Relaxed crystal structures

Mn14FeCo (P4/mmm), relaxed in r2SCAN:
{"group": "P4/mmm", "cell": {"a": 5.495, "c": 7.287}, "sites": [["Mn", "1a", 0, 0, 0], ["Mn", "1c", 0.5, 0.5, 0], ["Mn", "2e", 0, 0.5, 0.5], ["Mn", "2f", 0, 0.5, 0], ["Mn", "8r", 0.2505, 0.2505, 0.259], ["Fe", "1b", 0, 0, 0.5], ["Co", "1d", 0.5, 0.5, 0.5]]}

Mn4FeGe (Cm), relaxed in r2SCAN:
{"group": "Cm", "cell": {"a": 7.526, "b": 4.095, "c": 5.191, "beta": 93.1}, "sites": [["Mn", "2a", 0, 0, 0], ["Mn", "2a", 0.0113, 0, 0.4888], ["Mn", "2a", 0.3418, 0, 0.1599], ["Mn", "2a", 0.6656, 0, 0.3266], ["Fe", "2a", 0.3399, 0, 0.6597], ["Ge", "2a", 0.6682, 0, 0.8281]]}
